Relaxed point defects in Ca2PdIn3 (Cm)

Each is one defect in a periodic cell, named by the atoms that it adds and removes. Nearby atoms may have rearranged, and its site needn't be the most stable one. Unless it was free, the lattice is the bulk crystal's, which may come from another functional.

One Pd vacancy (Ca16In24Pd7), relaxed in r2SCAN:
47
Lattice="11.0594 0 -0.0204 -4.8679 9.4379 5.7861 22.1189 -18.8757 -0.0407" pbc="T T T"
Ca 27.695 -16.497 -0.048
Ca 16.617 -11.868 0.017
Ca 22.125 -9.438 -0.031
Ca 16.617 -7.008 0.017
Ca 5.576 -2.378 -0.007
In 30.953 -16.53 1.207
In 25.372 -14.153 1.219
In 19.848 -11.759 1.224
In 14.328 -9.438 1.229
In 19.848 -7.117 1.224
In 14.313 -4.722 1.239
In 8.834 -2.345 1.248
In 3.267 0 1.256
In 17.146 -9.438 2.331
In 28.195 -14.153 2.381
In 22.673 -11.812 2.381
In 11.613 -7.064 2.402
In 17.136 -4.723 2.401
In 11.631 -2.326 2.431
In 6.04 0 2.432
In 0.572 2.326 2.452
Pd 18.044 -11.781 3.385
Pd 23.587 -9.438 3.359
Pd 18.044 -7.095 3.385
Pd 12.527 -4.701 3.414
Pd 6.988 -2.362 3.392
Pd 6.988 2.362 3.392
Pd 1.468 4.701 3.435
Ca 25.918 -11.796 3.463
Ca 20.415 -9.438 3.482
Ca 14.859 -7.079 3.484
Ca 9.335 -4.725 3.486
Ca 14.894 -2.389 3.482
Ca 9.251 0 3.483
Ca 3.835 2.389 3.503
Ca -1.725 4.725 3.507
In 19.514 -2.353 5.645
In 13.922 0 5.58
Ca 17.265 -9.438 5.668
In 25.009 -9.438 5.665
In 19.505 -7.09 5.679
In 14.013 -4.722 5.694
Ca 17.298 -4.711 5.737
In 8.454 2.353 5.665
In 2.953 4.722 5.714
In 8.445 7.09 5.7
Ca 6.238 4.711 5.757
